Relaxed structures: I4/mcm W2B(001) on P63/mmc NiSb(10-11)

3 cells of W2B(001) on 4 of NiSb(10-11), with [1-10] along [1-210]; the film is strained by +4.2% and −0.1% in the plane and −1.3% along its normal. The learned potential PET-MAD placed the film on the substrate, for up to three pairs of terminations. DFT then relaxed up to 6 Å on each side of the interface, with the rest of the substrate held and the rest of the film rigid, and the same atoms of each slab alone.

The interface (30 B, 40 Ni, 40 Sb and 60 W atoms), relaxed in r2SCAN+rVV10:
170
Lattice="7.8296 0 0 -3.9148 12.2507 0 0 0 38.4" pbc="T T F"
Sb 1.954 5.315 7.038
Sb 5.869 5.315 7.038
Sb -0.003 11.441 7.038
Sb 3.912 11.441 7.038
Ni 1.955 0.815 7.503
Ni 5.87 0.815 7.503
Sb -0.002 2.404 7.495
Sb 3.913 2.404 7.495
Ni -0.002 6.94 7.503
Ni 3.913 6.94 7.503
Sb -1.959 8.529 7.495
Sb 1.956 8.529 7.495
Ni -0.005 4.741 8.714
Ni 3.91 4.741 8.714
Ni -1.962 10.867 8.714
Ni 1.953 10.867 8.714
Sb 1.956 0.947 9.941
Sb 5.871 0.947 9.941
Sb -0.001 7.073 9.941
Sb 3.914 7.073 9.941
Ni -0.002 2.616 10.12
Ni 3.913 2.616 10.12
Ni -1.959 8.741 10.12
Ni 1.956 8.741 10.12
Sb 1.955 4.325 10.322
Sb 5.87 4.325 10.322
Sb -0.003 10.45 10.322
Sb 3.912 10.45 10.322
Ni -0.001 0.496 11.56
Ni 3.914 0.496 11.56
Ni -1.959 6.622 11.56
Ni 1.956 6.622 11.56
Sb 0 2.809 12.711
Sb 3.915 2.809 12.711
Sb -1.957 8.934 12.711
Sb 1.957 8.934 12.711
Ni 1.957 4.497 12.947
Ni 5.872 4.497 12.947
Ni 0 10.622 12.947
Ni 3.915 10.622 12.947
Sb 1.957 0.059 13.182
Sb 5.872 0.059 13.182
Sb 0 6.184 13.182
Sb 3.915 6.184 13.182
Ni 1.957 2.372 14.359
Ni 5.872 2.372 14.359
Ni 0 8.498 14.359
Ni 3.915 8.498 14.359
Sb 5.866 4.642 15.546
Sb -0.004 10.821 15.527
Sb 3.906 10.823 15.53
Sb 1.951 4.686 15.56
Ni 3.937 6.354 15.748
Ni 1.952 0.215 15.781
Ni 5.863 0.262 15.824
Ni -0.034 6.354 15.753
Sb 1.954 8.042 15.939
Sb -1.96 8.082 15.985
Sb 0.006 1.908 16.064
Sb 3.901 1.913 16.063
Ni 1.954 10.377 17.14
Ni -0.046 4.207 17.203
Ni 3.952 4.211 17.206
Ni -1.957 10.307 17.195
Sb -0.05 6.649 18.289
Sb 3.955 6.652 18.283
Sb 1.965 0.329 18.429
Sb 5.865 0.424 18.513
Ni 1.952 8.272 18.503
Ni 0.109 2.095 18.795
Ni 3.805 2.094 18.8
Sb 1.954 3.877 18.764
Sb 0.089 9.876 18.844
Sb 3.821 9.868 18.841
Sb 5.873 3.536 19.025
Ni -1.959 8.431 19.114
Ni 5.863 5.99 19.593
Ni 1.955 6.22 19.669
Ni 3.911 12.144 19.948
Ni 0.003 12.148 19.985
W 1.932 8.625 21.29
W 1.939 0.587 21.369
W 7.175 1.948 21.375
W 4.569 1.985 21.37
W 1.973 3.251 21.407
W -0.65 10.066 21.434
W 4.564 10.089 21.433
W 1.972 11.421 21.41
W 0.461 5.993 21.491
W 3.46 5.975 21.487
W -1.941 7.464 21.467
W 5.862 4.571 21.582
B 3.898 8.061 22.418
B 0 12.146 22.383
B 0.013 3.919 22.495
B 0.013 8.061 22.503
B 3.915 12.139 22.471
B 3.904 3.922 22.573
W 5.857 0.489 23.671
W 0.602 1.912 23.692
W 3.31 1.882 23.688
W 1.946 4.612 23.695
W 1.972 7.39 23.679
W 0.618 10.097 23.698
W 3.301 10.059 23.701
W -1.942 11.489 23.668
W 5.886 3.246 23.794
W -0.613 5.982 23.773
W 4.529 6.008 23.77
W -1.974 8.695 23.768
B 3.906 3.938 24.889
B 0.012 8.042 24.883
B 0.001 12.11 24.939
B 3.914 12.112 24.871
B 0.01 3.941 24.957
B 3.903 8.038 24.957
W 1.951 0.525 26.066
W 4.545 1.905 26.069
W 7.2 1.878 26.069
W 1.963 3.265 26.064
W 5.865 4.618 26.086
W 0.641 6 26.08
W 3.274 5.979 26.082
W -1.949 7.357 26.081
W 1.95 8.709 26.065
W -0.627 10.064 26.064
W 4.545 10.095 26.064
W 1.967 11.454 26.069
B 0.001 3.945 27.206
B 3.915 3.944 27.209
B 0 8.027 27.209
B 3.916 8.028 27.206
B 0.001 12.112 27.206
B 3.915 12.111 27.209
W 5.873 0.513 28.414
W 0.615 1.902 28.434
W 3.3 1.902 28.432
W 5.873 3.293 28.413
W 1.959 4.597 28.414
W -0.614 5.985 28.432
W 4.53 5.985 28.434
W 1.959 7.376 28.413
W -1.956 8.68 28.414
W 0.615 10.069 28.434
W 3.3 10.069 28.432
W -1.956 11.46 28.413
B 0 3.942 29.527
B 3.917 3.942 29.524
B 0.002 8.026 29.524
B 3.915 8.025 29.527
B 0 12.109 29.527
B 3.917 12.109 29.524
W 1.96 0.498 30.73
W 1.96 3.301 30.727
W 5.875 4.582 30.73
W -1.955 7.385 30.727
W 1.96 8.665 30.73
W 1.96 11.469 30.727
W -0.598 1.904 30.754
W 4.516 1.904 30.753
W 0.601 5.987 30.753
W 3.317 5.988 30.754
W -0.598 10.071 30.754
W 4.516 10.071 30.753
B 0.002 3.944 31.418
B 3.914 3.944 31.414
B -0.001 8.028 31.414
B 3.917 8.028 31.418
B 0.002 12.111 31.418
B 3.914 12.111 31.414

The strained slab of I4/mcm W2B(001) alone (30 B and 60 W atoms), relaxed in r2SCAN+rVV10:
90
Lattice="7.8296 0 0 -3.9148 12.2507 0 0 0 23.04" pbc="T T F"
W 2.094 0.43 6.55
W 4.542 1.707 6.54
W -0.623 1.973 6.539
W 6.008 4.513 6.55
W 0.627 5.791 6.54
W 3.292 6.056 6.539
W 4.542 9.874 6.539
W -0.623 10.139 6.54
W 1.825 3.249 6.55
W -2.089 7.332 6.551
W 2.093 8.597 6.55
W 1.825 11.416 6.55
B 3.917 3.882 7.306
B 0.002 7.965 7.306
B 3.917 12.049 7.305
B 0.002 3.881 7.818
B 3.917 7.965 7.818
B 0.002 12.049 7.818
W 5.932 0.444 8.8
W 0.604 1.776 8.795
W 3.315 1.904 8.795
W 5.816 3.235 8.8
W 2.017 4.528 8.8
W 4.519 5.859 8.795
W -0.6 5.988 8.795
W 1.902 7.319 8.8
W -1.897 8.611 8.8
W 0.604 9.943 8.795
W 3.315 10.071 8.795
W -2.013 11.402 8.8
B 0.002 3.881 9.873
B 3.917 7.965 9.873
B 0.002 12.049 9.873
B 3.917 3.882 10.099
B 0.002 7.965 10.099
B 3.917 12.049 10.099
W 1.984 0.473 11.155
W 4.548 1.81 11.154
W 7.201 1.871 11.155
W 1.935 3.208 11.156
W 5.899 4.556 11.155
W 0.633 5.894 11.154
W 3.286 5.954 11.155
W -1.98 7.291 11.157
W 1.984 8.64 11.156
W -0.629 10.038 11.155
W 4.548 9.977 11.154
W 1.935 11.375 11.157
B 0.002 3.883 12.288
B 3.916 3.882 12.292
B 0.002 7.965 12.292
B 3.917 7.966 12.288
B 0.002 12.05 12.288
B 3.916 12.049 12.292
W 5.875 0.451 13.497
W 0.617 1.839 13.516
W 3.302 1.839 13.514
W 5.875 3.231 13.496
W 1.96 4.535 13.497
W -0.613 5.923 13.514
W 4.532 5.923 13.516
W 1.96 7.314 13.496
W -1.955 8.618 13.497
W 0.617 10.007 13.516
W 3.302 10.007 13.514
W -1.955 11.398 13.496
B 0.002 3.879 14.609
B 3.918 3.88 14.606
B 0.004 7.963 14.606
B 3.917 7.963 14.609
B 0.002 12.047 14.609
B 3.918 12.047 14.606
W 1.962 0.436 15.812
W 4.517 1.842 15.835
W 7.233 1.842 15.836
W 1.961 3.239 15.809
W 5.877 4.52 15.812
W 0.602 5.925 15.835
W 3.318 5.926 15.836
W -1.953 7.323 15.809
W 1.962 8.603 15.812
W -0.597 10.009 15.836
W 4.517 10.009 15.835
W 1.961 11.407 15.809
B 0.004 3.882 16.5
B 3.916 3.882 16.497
B 0.001 7.966 16.497
B 3.918 7.965 16.5
B 0.004 12.049 16.5
B 3.916 12.049 16.497

The interface (30 B, 40 Ni, 40 Sb and 60 W atoms), relaxed in r2SCAN+rVV10:
170
Lattice="7.8296 0 0 -3.9148 12.2507 0 0 0 38.4" pbc="T T F"
Ni 1.956 3.012 6.94
Ni 5.87 3.012 6.94
Ni -0.002 9.138 6.94
Ni 3.913 9.138 6.94
Sb 1.956 5.324 7.654
Sb 5.871 5.324 7.654
Sb -0.001 11.449 7.654
Sb 3.913 11.449 7.654
Ni 1.957 0.762 8.113
Ni 5.872 0.762 8.113
Ni -0.001 6.887 8.113
Ni 3.914 6.887 8.113
Sb -0.002 2.412 8.229
Sb 3.913 2.412 8.229
Sb -1.959 8.538 8.229
Sb 1.956 8.538 8.229
Ni -0.005 4.76 9.409
Ni 3.91 4.76 9.409
Ni -1.962 10.885 9.409
Ni 1.953 10.885 9.409
Sb 1.957 0.933 10.628
Sb 5.872 0.933 10.628
Sb 0 7.059 10.628
Sb 3.914 7.059 10.628
Ni 0 2.634 10.815
Ni 3.915 2.634 10.815
Ni -1.958 8.759 10.815
Ni 1.957 8.759 10.815
Sb 1.956 4.324 11.025
Sb 5.87 4.324 11.025
Sb -0.002 10.449 11.025
Sb 3.913 10.449 11.025
Ni 0 0.496 12.223
Ni 3.915 0.496 12.223
Ni -1.957 6.621 12.223
Ni 1.957 6.621 12.223
Sb 0 2.809 13.399
Sb 3.915 2.809 13.399
Sb -1.957 8.934 13.399
Sb 1.957 8.934 13.399
Ni 1.957 4.497 13.635
Ni 5.872 4.497 13.635
Ni 0 10.622 13.635
Ni 3.915 10.622 13.635
Sb 1.957 0.059 13.87
Sb 5.872 0.059 13.87
Sb 0 6.184 13.87
Sb 3.915 6.184 13.87
Ni 1.957 2.368 15.036
Ni 5.869 2.392 15.048
Ni -0.006 8.476 15.081
Ni 3.917 8.476 15.083
Sb 1.961 4.754 16.145
Sb 5.874 4.759 16.158
Sb -0.005 10.801 16.209
Sb 3.928 10.802 16.206
Ni 5.875 0.252 16.449
Ni 1.956 0.239 16.463
Ni 0.001 6.408 16.578
Ni 3.913 6.411 16.587
Sb -0.003 1.905 16.67
Sb 3.918 1.9 16.672
Sb -1.957 8.078 16.779
Sb 1.954 8.071 16.779
Ni 0.042 4.192 17.724
Ni 3.881 4.187 17.717
Ni 1.97 10.391 17.841
Ni -1.945 10.368 17.948
Sb 1.96 0.467 19.014
Sb 5.884 0.555 19.036
Sb 1.968 3.579 19.228
Sb 5.872 3.87 19.203
Ni -1.952 7.981 19.338
Sb 0.07 6.378 19.398
Sb 3.855 6.393 19.403
Ni 1.928 8.291 19.374
Ni -0.025 2.116 19.588
Ni 3.957 2.108 19.589
Sb 0.044 10.174 19.59
Sb 3.89 10.162 19.588
W 5.888 5.671 21.398
W 4.532 0.087 21.459
W 7.24 0.093 21.455
W 1.972 1.565 21.478
W 0.58 4.261 21.474
W 3.368 4.262 21.473
W 1.97 6.817 21.522
W -0.538 8.299 21.535
W 4.497 8.308 21.546
W -1.946 10.991 21.485
W 5.888 2.718 21.56
W 1.976 9.704 21.623
B 3.918 2.148 22.576
B 0.031 2.151 22.565
B 3.941 6.248 22.644
B 0.004 6.245 22.663
B 0.015 10.354 22.692
B 3.929 10.357 22.721
W 0.645 0.14 23.807
W 3.3 0.125 23.806
W 5.894 1.482 23.836
W 1.969 2.841 23.792
W -0.621 4.193 23.791
W 4.567 4.208 23.791
W 1.978 5.567 23.834
W -1.947 6.91 23.808
W 0.647 8.285 23.84
W 3.297 8.27 23.838
W -1.935 9.664 23.81
W 1.966 11.019 23.861
B 0.017 2.171 25.012
B 3.93 2.172 24.988
B 0.014 6.24 24.984
B 3.933 6.239 25.011
B 0.01 10.339 25.015
B 3.936 10.339 24.977
W 4.561 0.141 26.175
W 7.217 0.119 26.179
W 1.978 1.5 26.166
W 5.886 2.845 26.174
W 0.647 4.219 26.167
W 3.301 4.204 26.169
W 5.892 5.579 26.162
W 1.97 6.928 26.178
W -0.617 8.284 26.171
W 4.564 8.302 26.17
W 1.978 9.661 26.188
W -1.947 11.013 26.172
B 0.017 2.168 27.305
B 3.931 2.167 27.308
B 0.017 6.251 27.308
B 3.932 6.252 27.305
B 0.017 10.335 27.305
B 3.931 10.334 27.308
W 0.632 0.125 28.533
W 3.317 0.125 28.53
W 5.89 1.516 28.512
W 1.975 2.82 28.513
W -0.598 4.209 28.53
W 4.547 4.209 28.533
W 1.975 5.6 28.512
W -1.94 6.904 28.513
W 0.632 8.292 28.533
W 3.317 8.292 28.53
W -1.94 9.683 28.512
W 1.975 10.987 28.513
B 0.017 2.165 29.626
B 3.933 2.165 29.623
B 0.019 6.249 29.623
B 3.932 6.249 29.626
B 0.017 10.332 29.626
B 3.933 10.332 29.623
W 1.976 1.525 30.826
W 5.892 2.805 30.828
W 5.891 5.608 30.826
W 1.977 6.889 30.828
W 1.976 9.692 30.826
W -1.938 10.972 30.828
W 4.532 0.127 30.851
W 7.248 0.128 30.852
W 0.617 4.211 30.851
W 3.333 4.211 30.852
W -0.582 8.295 30.852
W 4.532 8.294 30.851
B 0.019 2.167 31.517
B 3.931 2.168 31.513
B 0.016 6.251 31.513
B 3.933 6.251 31.517
B 0.019 10.335 31.517
B 3.931 10.335 31.513

The interface (30 B, 40 Ni, 40 Sb and 60 W atoms), relaxed in r2SCAN+rVV10:
170
Lattice="7.8296 0 0 -3.9148 12.2507 0 0 0 38.4" pbc="T T F"
Sb 1.954 5.315 6.884
Sb 5.869 5.315 6.884
Sb -0.003 11.441 6.884
Sb 3.912 11.441 6.884
Ni 1.955 0.815 7.348
Ni 5.87 0.815 7.348
Sb -0.002 2.404 7.341
Sb 3.913 2.404 7.341
Ni -0.002 6.94 7.348
Ni 3.913 6.94 7.348
Sb -1.959 8.529 7.341
Sb 1.956 8.529 7.341
Ni -0.005 4.741 8.56
Ni 3.91 4.741 8.56
Ni -1.962 10.867 8.56
Ni 1.953 10.867 8.56
Sb 1.956 0.947 9.787
Sb 5.871 0.947 9.787
Sb -0.001 7.073 9.787
Sb 3.914 7.073 9.787
Ni -0.002 2.616 9.966
Ni 3.913 2.616 9.966
Ni -1.959 8.741 9.966
Ni 1.956 8.741 9.966
Sb 1.955 4.325 10.168
Sb 5.87 4.325 10.168
Sb -0.003 10.45 10.168
Sb 3.912 10.45 10.168
Ni -0.001 0.496 11.406
Ni 3.914 0.496 11.406
Ni -1.959 6.622 11.406
Ni 1.956 6.622 11.406
Sb 0 2.809 12.557
Sb 3.915 2.809 12.557
Sb -1.957 8.934 12.557
Sb 1.957 8.934 12.557
Ni 1.957 4.497 12.792
Ni 5.872 4.497 12.792
Ni 0 10.622 12.792
Ni 3.915 10.622 12.792
Sb 1.957 0.059 13.028
Sb 5.872 0.059 13.028
Sb 0 6.184 13.028
Sb 3.915 6.184 13.028
Ni 1.957 2.372 14.204
Ni 5.872 2.372 14.204
Ni 0 8.498 14.204
Ni 3.915 8.498 14.204
Sb 5.86 4.663 15.429
Sb 0.003 10.803 15.401
Sb 3.95 10.805 15.423
Sb 1.944 4.624 15.461
Ni -0.005 6.331 15.53
Ni 5.878 0.243 15.616
Ni 3.9 6.336 15.617
Ni 1.976 0.268 15.712
Sb 3.924 1.974 15.85
Sb 1.987 8.014 15.787
Sb -2.013 8.06 15.811
Sb 0.008 1.958 15.885
Ni 1.997 10.217 17.006
Ni 3.896 4.289 17.118
Ni -1.915 10.328 17.091
Ni -0.012 4.165 17.157
Sb -0.123 6.654 17.949
Sb 5.838 0.218 18.141
Sb 2.031 0.449 18.3
Ni -2.093 8.189 18.418
Sb 3.856 6.497 18.493
Sb 0.098 9.508 18.508
Sb 5.813 3.849 18.769
Sb 2.486 3.378 18.993
Sb 3.797 9.771 18.978
Ni 1.8 7.853 19.354
Ni 0.12 2.781 19.505
Ni -0.046 0.207 19.598
Ni 4.418 1.679 19.575
Ni 0.696 5.242 19.631
Ni -0.01 11.58 19.612
Ni -1.722 6.21 19.898
B 6.227 2.207 20.66
B 2.294 6.296 20.664
B -1.552 10.44 20.77
W -2.172 8.378 21.394
W 5.644 0.186 21.469
W -1.013 4.277 21.472
W 4.269 5.679 21.51
W 0.299 6.984 21.476
W 2.984 8.352 21.547
W 0.399 9.71 21.455
W 2.853 0.199 21.583
W 0.393 1.562 21.626
W 4.192 2.961 21.577
W 1.721 4.23 21.579
W 4.271 10.97 21.551
B 6.211 2.241 22.579
B 2.276 6.326 22.58
B -1.567 10.38 22.649
B 2.307 10.397 22.63
B 2.31 2.226 22.733
B -1.614 6.314 22.696
W 6.824 0.193 23.818
W 4.273 1.564 23.836
W 5.614 4.247 23.835
W 0.362 5.672 23.816
W 4.251 6.974 23.813
W -0.995 8.365 23.798
W 1.691 8.357 23.823
W 0.361 11.059 23.818
W 1.678 0.17 23.885
W 0.338 2.919 23.865
W 2.945 4.31 23.878
W 4.271 9.717 23.864
B 2.311 2.238 25.007
B -1.604 6.316 24.987
B 2.31 10.395 25.023
B 6.221 2.225 25.068
B 2.309 6.324 25.06
B -1.59 10.395 25.052
W 2.938 0.186 26.19
W 5.602 0.198 26.188
W 0.358 1.569 26.189
W 4.263 2.895 26.187
W -0.977 4.27 26.19
W 1.687 4.282 26.188
W 4.273 5.653 26.189
W 0.348 6.978 26.187
W -2.228 8.365 26.188
W 2.938 8.354 26.19
W 0.358 9.737 26.189
W 4.263 11.062 26.187
B 2.311 2.231 27.317
B 6.227 2.231 27.322
B -1.603 6.314 27.317
B 2.312 6.315 27.322
B -1.603 10.399 27.322
B 2.311 10.398 27.317
W 4.259 1.591 28.547
W 0.365 2.873 28.546
W 0.344 5.675 28.547
W 4.279 6.956 28.546
W 4.259 9.758 28.547
W 0.365 11.04 28.546
W 1.702 0.191 28.552
W 6.837 0.187 28.554
W 2.922 4.27 28.554
W 5.617 4.275 28.552
W -0.993 8.354 28.554
W 1.702 8.358 28.552
B 6.225 2.23 29.678
B 2.31 6.313 29.678
B -1.605 10.397 29.678
B 2.312 2.228 29.773
B -1.603 6.312 29.773
B 2.312 10.396 29.773
W 2.894 0.133 30.831
W 5.644 0.245 30.829
W 0.352 1.608 30.825
W 4.27 2.85 30.831
W -1.021 4.217 30.831
W 1.729 4.329 30.829
W 4.267 5.692 30.825
W 0.355 6.934 30.831
W 2.894 8.3 30.831
W -2.186 8.412 30.829
W 0.352 9.776 30.825
W 4.27 11.017 30.831
B 6.224 2.23 31.576
B 2.309 6.313 31.576
B -1.606 10.397 31.576

The strained slab of I4/mcm W2B(001) alone (30 B and 60 W atoms), relaxed in r2SCAN+rVV10:
90
Lattice="7.8296 0 0 -3.9148 12.2507 0 0 0 24" pbc="T T F"
B 6.237 2.227 6.604
B 2.322 6.31 6.604
B -1.592 10.394 6.604
W 2.923 0.136 7.361
W 5.637 0.234 7.36
W 0.367 1.591 7.365
W 4.277 2.862 7.365
W -0.992 4.22 7.361
W 1.722 4.318 7.36
W 4.281 5.673 7.366
W 0.363 6.946 7.365
W 2.923 8.303 7.361
W -2.193 8.402 7.36
W 0.367 9.757 7.366
W 4.278 11.03 7.366
B 2.322 2.227 8.408
B -1.593 6.31 8.407
B 2.322 10.394 8.406
B 6.237 2.227 8.501
B 2.322 6.31 8.502
B -1.593 10.394 8.502
W 1.715 0.182 9.64
W 6.843 0.187 9.639
W 4.267 1.571 9.645
W 0.377 2.882 9.646
W 2.929 4.271 9.639
W 5.63 4.265 9.64
W 0.352 5.654 9.645
W 4.292 6.966 9.646
W 1.715 8.349 9.64
W -0.986 8.354 9.639
W 4.267 9.738 9.645
W 0.377 11.049 9.646
B 2.321 2.226 10.859
B 6.237 2.227 10.861
B -1.594 6.31 10.859
B 2.322 6.311 10.86
B -1.592 10.394 10.86
B 2.321 10.393 10.859
W 2.949 0.18 12.001
W 5.612 0.192 12
W 0.368 1.563 12.001
W 4.273 2.889 11.999
W -0.966 4.264 12.001
W 1.698 4.275 12
W 4.283 5.647 12.001
W 0.359 6.972 11.999
W 2.949 8.347 12.001
W -2.217 8.359 12
W 0.368 9.73 12.001
W 4.273 11.056 11.999
B 2.322 2.224 13.128
B 6.237 2.225 13.133
B -1.593 6.308 13.128
B 2.322 6.309 13.133
B -1.593 10.392 13.133
B 2.322 10.391 13.128
W 1.713 0.185 14.364
W 6.847 0.18 14.365
W 4.269 1.585 14.358
W 0.375 2.866 14.358
W 2.932 4.264 14.365
W 5.627 4.268 14.364
W 0.355 5.669 14.358
W 4.29 6.95 14.358
W -0.982 8.348 14.365
W 1.712 8.352 14.364
W 4.269 9.752 14.358
W 0.375 11.033 14.358
B 6.235 2.223 15.49
B 2.32 6.307 15.49
B -1.595 10.39 15.49
B 2.322 2.222 15.584
B -1.593 6.306 15.584
B 2.322 10.389 15.584
W 2.904 0.127 16.642
W 5.654 0.239 16.641
W 0.363 1.602 16.637
W 4.28 2.844 16.643
W -1.01 4.21 16.642
W 1.739 4.322 16.641
W 4.277 5.686 16.637
W 0.366 6.927 16.643
W 2.904 8.294 16.642
W -2.176 8.406 16.641
W 0.363 9.769 16.637
W 4.28 11.011 16.643
B 6.234 2.223 17.388
B 2.319 6.307 17.388
B -1.595 10.39 17.388
